Relaxed surfaces of AgMg2B2 (R-3m)

Miller indices refer to the conventional cell with roughly a = 3.1 Å, c = 23.5 Å. A slab's termination, or an adsorbate's site, needn't be the most stable one. Unless it was free, the lattice is the bulk crystal's, which may come from another functional.

A (0001) slab (2 Ag, 4 B and 4 Mg atoms), relaxed in r2SCAN with the first 4 atoms held:
10
Lattice="3.0925 0 0 -1.5462 2.6782 0 0 0 28.022" pbc="T T F"
Ag 1.546 0.893 12.861
Mg 0 1.785 15.161
B 1.546 0.893 16.823
B 0 0 16.86
Mg 0 0 7.152
B 1.546 0.893 8.85
B 0 1.785 8.824
Mg 0 0 10.517
Mg 0 1.785 18.501
Ag 0 0 20.693

A (01-15) slab (6 Ag, 12 B and 12 Mg atoms), relaxed in r2SCAN:
30
Lattice="3.0925 0 0 1.5462 9.1273 0 0 0 26.8768" pbc="T T F"
Mg 1.545 5.219 6.931
B 3.092 3.419 7.388
Mg 3.092 0.987 7.807
B 1.546 3 7.877
Ag 3.092 7.528 7.854
B 1.546 2.024 9.498
Mg 3.092 4.048 9.613
Ag 1.546 6.399 10.127
B 3.092 1.652 10.236
Mg 3.092 8.858 10.278
B 3.092 0.78 11.847
Mg 1.546 2.705 11.868
Ag 3.091 5.151 12.328
B 1.546 0.402 12.646
Mg 1.546 7.62 12.67
Mg 3.093 1.466 14.207
B 3.093 8.685 14.231
Ag 1.548 3.935 14.549
Mg 3.093 6.381 15.009
B 1.546 8.307 15.029
Mg 1.547 0.228 16.599
B 1.547 7.434 16.641
Ag 3.093 2.688 16.75
Mg 1.546 5.038 17.264
B 3.093 7.062 17.379
Ag 1.547 1.558 19.022
B 3.093 6.087 19
Mg 1.547 8.1 19.07
B 1.547 5.668 19.489
Mg 3.093 3.867 19.946
